Relaxed structures: F-43m LuNiSb(110) on Fd-3m La2Hf2O7(110)

3 cells of LuNiSb(110) on 1 of La2Hf2O7(110), with [1-1-2] along [1-10]; the film is strained by +0.0% and +0.0% in the plane and +0.1% along its normal. The learned potential PET-MAD placed the film on the substrate, for up to three pairs of terminations. DFT then relaxed up to 6 Å on each side of the interface, with the rest of the substrate held and the rest of the film rigid, and the same atoms of each slab alone.

The interface (20 Hf, 20 La, 33 Lu, 33 Ni, 70 O and 33 Sb atoms), relaxed in r2SCAN+rVV10:
209
Lattice="7.5917 0 0 0 10.7363 0 0 0 57.6" pbc="T T F"
O 1.687 8.109 6.963
O 5.905 8.106 6.968
La 3.79 9.571 7.173
Hf 7.59 9.229 7.307
O 1.476 0.012 7.524
O 6.118 0.011 7.523
O 3.797 0.723 8.802
La 1.924 6.697 8.935
La 5.668 6.697 8.934
O 3.796 5.185 9.044
O 3.793 8.301 8.99
Hf 1.805 1.203 9.125
Hf 5.788 1.2 9.125
O 0 2.124 9.055
O 0.001 5.505 9.072
O 0.002 8.545 9.119
O 2.256 2.701 10.49
O 5.335 2.703 10.487
O 1.581 10.7 10.627
O 6.01 10.699 10.629
La 7.59 4.045 10.79
Hf 3.795 4.097 10.815
Hf 0 9.323 11.017
La 3.795 9.255 11.031
O 2.236 5.364 11.312
O 5.355 5.362 11.314
O 1.579 8.074 11.303
O 6.014 8.072 11.3
O 3.796 0 12.836
La 1.898 1.342 12.836
La 5.694 1.342 12.836
O 0 2.684 12.836
O 3.796 3.165 12.836
O 0 5.849 12.836
Hf 1.898 6.71 12.836
Hf 5.694 6.71 12.836
O 3.796 7.572 12.836
O 0 10.256 12.836
O 2.238 5.368 14.394
O 5.354 5.368 14.394
O 1.558 8.052 14.394
O 6.034 8.052 14.394
La 0 4.026 14.734
Hf 3.796 4.026 14.734
Hf 0 9.394 14.734
La 3.796 9.394 14.734
O 1.558 0 15.074
O 6.034 0 15.074
O 2.238 2.684 15.074
O 5.354 2.684 15.074
O 3.796 0.481 16.632
Hf 1.898 1.342 16.632
Hf 5.694 1.342 16.632
O 0 2.203 16.632
O 3.796 4.887 16.632
O 0 5.368 16.632
La 1.898 6.71 16.632
La 5.694 6.71 16.632
O 3.796 8.052 16.632
O 0 8.533 16.632
O 1.558 0 18.19
O 6.034 0 18.19
O 2.238 2.684 18.19
O 5.354 2.684 18.19
La 0 4.026 18.53
Hf 3.796 4.026 18.53
Hf 0 9.394 18.53
La 3.796 9.394 18.53
O 2.238 5.368 18.87
O 5.354 5.368 18.87
O 1.558 8.052 18.87
O 6.034 8.052 18.87
La 1.915 1.372 20.413
La 5.668 1.394 20.421
O 7.581 2.697 20.449
O 7.59 5.839 20.412
Hf 1.878 6.677 20.422
Hf 5.705 6.671 20.415
O 3.782 7.539 20.427
O 3.831 3.187 20.452
O 0.004 10.282 20.453
O 3.814 10.702 20.47
O 6.063 8.183 21.739
O 2.239 5.379 21.973
O 5.339 5.385 21.985
O 1.571 8.043 22.03
La 3.895 9.141 22.253
Hf 7.591 9.329 22.298
Hf 3.805 4.112 22.431
La 7.545 4.086 22.436
O 1.632 0.008 22.622
O 2.199 2.744 22.605
O 5.368 2.722 22.755
O 6.009 10.71 22.785
Hf 1.84 1.362 24.024
Hf 5.795 1.313 24.189
O 0.017 2.192 24.235
O 7.534 5.46 24.227
O 7.331 8.418 24.186
O 3.739 5.032 24.277
La 1.876 6.664 24.266
O 3.936 8.106 24.348
O 3.796 1.089 24.554
La 5.58 6.363 24.829
O 1.511 10.65 25.43
O 6.082 0.054 25.887
Hf 0.097 9.403 25.898
La 3.653 9.8 25.992
O 1.582 7.964 26.271
O 0.006 9.436 27.873
Sb 6.232 5.676 28.347
Lu 6.304 0.317 28.398
Sb 1.201 2.104 28.435
Lu 1.199 7.635 28.376
Ni 6.139 8.266 28.545
Lu 3.672 3.855 28.579
Ni 3.619 1.167 28.747
Ni 1.114 4.751 28.684
Sb 3.789 9.25 28.905
Sb 4.972 2.052 30.719
Lu 7.481 3.846 30.693
Ni 4.914 4.691 30.74
Sb 2.405 5.687 30.697
Lu 2.348 0.288 30.811
Ni 7.416 1.117 30.773
Lu 4.99 7.344 30.792
Sb 7.451 9.169 30.84
Ni 2.385 8.302 30.855
Lu 3.667 3.835 32.919
Ni 1.14 4.715 32.938
Lu 6.19 0.252 32.957
Ni 3.666 1.155 32.968
Sb 1.121 2.059 32.953
Sb 6.211 5.595 32.959
Lu 1.141 7.391 32.979
Ni 6.204 8.297 32.986
Sb 3.67 9.19 32.973
Lu 2.405 0.247 35.143
Ni 7.466 1.142 35.143
Sb 4.936 2.037 35.143
Lu 7.466 3.826 35.143
Ni 4.936 4.721 35.143
Sb 2.405 5.615 35.143
Lu 4.936 7.405 35.143
Ni 2.405 8.3 35.143
Sb 7.466 9.194 35.143
Lu 6.201 0.247 37.336
Ni 3.67 1.142 37.336
Sb 1.14 2.037 37.336
Lu 3.67 3.826 37.336
Ni 1.14 4.721 37.336
Sb 6.201 5.615 37.336
Lu 1.14 7.405 37.336
Ni 6.201 8.3 37.336
Sb 3.67 9.194 37.336
Lu 2.405 0.247 39.529
Ni 7.466 1.142 39.529
Sb 4.936 2.037 39.529
Lu 7.466 3.826 39.529
Ni 4.936 4.721 39.529
Sb 2.405 5.615 39.529
Lu 4.936 7.405 39.529
Ni 2.405 8.3 39.529
Sb 7.466 9.194 39.529
Lu 6.201 0.247 41.721
Ni 3.67 1.142 41.721
Sb 1.14 2.037 41.721
Lu 3.67 3.826 41.721
Ni 1.14 4.721 41.721
Sb 6.201 5.615 41.721
Lu 1.14 7.405 41.721
Ni 6.201 8.3 41.721
Sb 3.67 9.194 41.721
Lu 2.405 0.247 43.914
Ni 7.466 1.142 43.914
Sb 4.936 2.037 43.914
Lu 7.466 3.826 43.914
Ni 4.936 4.721 43.914
Sb 2.405 5.615 43.914
Lu 4.936 7.405 43.914
Ni 2.405 8.3 43.914
Sb 7.466 9.194 43.914
Lu 6.198 0.246 46.098
Ni 3.67 1.145 46.104
Sb 1.138 2.037 46.097
Lu 3.667 3.825 46.098
Ni 1.14 4.723 46.104
Sb 6.199 5.615 46.097
Lu 1.137 7.404 46.098
Ni 6.201 8.302 46.104
Sb 3.668 9.194 46.097
Lu 2.4 0.248 48.305
Ni 7.45 1.134 48.284
Sb 4.948 2.047 48.295
Lu 7.462 3.827 48.305
Ni 4.92 4.713 48.284
Sb 2.417 5.626 48.295
Lu 4.931 7.406 48.305
Ni 2.389 8.292 48.284
Sb 7.479 9.204 48.295
Ni 3.633 1.124 50.332
Ni 1.103 4.702 50.332
Ni 6.164 8.281 50.332
Lu 6.213 0.256 50.491
Lu 3.683 3.835 50.491
Lu 1.152 7.414 50.491
Sb 1.153 2.054 50.567
Sb 6.214 5.632 50.567
Sb 3.683 9.211 50.567

The strained slab of F-43m LuNiSb(110) alone (33 Lu, 33 Ni and 33 Sb atoms), relaxed in r2SCAN+rVV10:
99
Lattice="7.5917 0 0 0 10.7363 0 0 0 35.84" pbc="T T F"
Sb 1.089 1.952 6.879
Sb 6.15 5.531 6.879
Sb 3.619 9.109 6.879
Lu 6.142 0.156 7.023
Lu 3.611 3.735 7.023
Lu 1.081 7.314 7.023
Ni 3.592 1.038 7.169
Ni 1.062 4.617 7.169
Ni 6.123 8.195 7.169
Lu 2.354 0.161 9.152
Ni 7.375 1.024 9.183
Sb 4.9 1.962 9.165
Lu 7.415 3.739 9.152
Ni 4.845 4.602 9.183
Sb 2.37 5.541 9.165
Lu 4.885 7.318 9.152
Ni 2.314 8.181 9.183
Sb 7.431 9.12 9.165
Lu 6.147 0.157 11.355
Ni 3.628 1.059 11.36
Sb 1.088 1.949 11.353
Lu 3.617 3.735 11.355
Ni 1.098 4.638 11.36
Sb 6.149 5.528 11.353
Lu 1.086 7.314 11.355
Ni 6.159 8.216 11.36
Sb 3.618 9.107 11.353
Lu 2.36 0.163 13.538
Ni 7.421 1.058 13.538
Sb 4.891 1.953 13.538
Lu 7.421 3.742 13.538
Ni 4.891 4.637 13.538
Sb 2.36 5.531 13.538
Lu 4.891 7.321 13.538
Ni 2.36 8.215 13.538
Sb 7.421 9.11 13.538
Lu 6.156 0.163 15.731
Ni 3.625 1.058 15.731
Sb 1.095 1.953 15.731
Lu 3.625 3.742 15.731
Ni 1.095 4.637 15.731
Sb 6.156 5.531 15.731
Lu 1.095 7.321 15.731
Ni 6.156 8.215 15.731
Sb 3.625 9.11 15.731
Lu 2.36 0.163 17.923
Ni 7.421 1.058 17.923
Sb 4.891 1.953 17.923
Lu 7.421 3.742 17.923
Ni 4.891 4.637 17.923
Sb 2.36 5.531 17.923
Lu 4.891 7.321 17.923
Ni 2.36 8.215 17.923
Sb 7.421 9.11 17.923
Lu 6.156 0.163 20.116
Ni 3.625 1.058 20.116
Sb 1.095 1.953 20.116
Lu 3.625 3.742 20.116
Ni 1.095 4.637 20.116
Sb 6.156 5.531 20.116
Lu 1.095 7.321 20.116
Ni 6.156 8.215 20.116
Sb 3.625 9.11 20.116
Lu 2.36 0.163 22.309
Ni 7.421 1.058 22.309
Sb 4.891 1.953 22.309
Lu 7.421 3.742 22.309
Ni 4.891 4.637 22.309
Sb 2.36 5.531 22.309
Lu 4.891 7.321 22.309
Ni 2.36 8.215 22.309
Sb 7.421 9.11 22.309
Lu 6.153 0.162 24.492
Ni 3.625 1.061 24.499
Sb 1.093 1.952 24.491
Lu 3.622 3.741 24.492
Ni 1.095 4.639 24.499
Sb 6.154 5.531 24.491
Lu 1.092 7.319 24.492
Ni 6.156 8.218 24.499
Sb 3.623 9.11 24.491
Lu 2.355 0.164 26.7
Ni 7.405 1.05 26.679
Sb 4.903 1.963 26.69
Lu 7.417 3.743 26.7
Ni 4.875 4.629 26.679
Sb 2.373 5.542 26.69
Lu 4.886 7.321 26.7
Ni 2.344 8.208 26.679
Sb 7.434 9.12 26.69
Ni 3.588 1.039 28.727
Ni 1.058 4.618 28.727
Ni 6.119 8.197 28.727
Lu 6.168 0.172 28.885
Lu 3.638 3.751 28.885
Lu 1.107 7.33 28.885
Sb 1.108 1.969 28.962
Sb 6.169 5.548 28.962
Sb 3.638 9.127 28.962
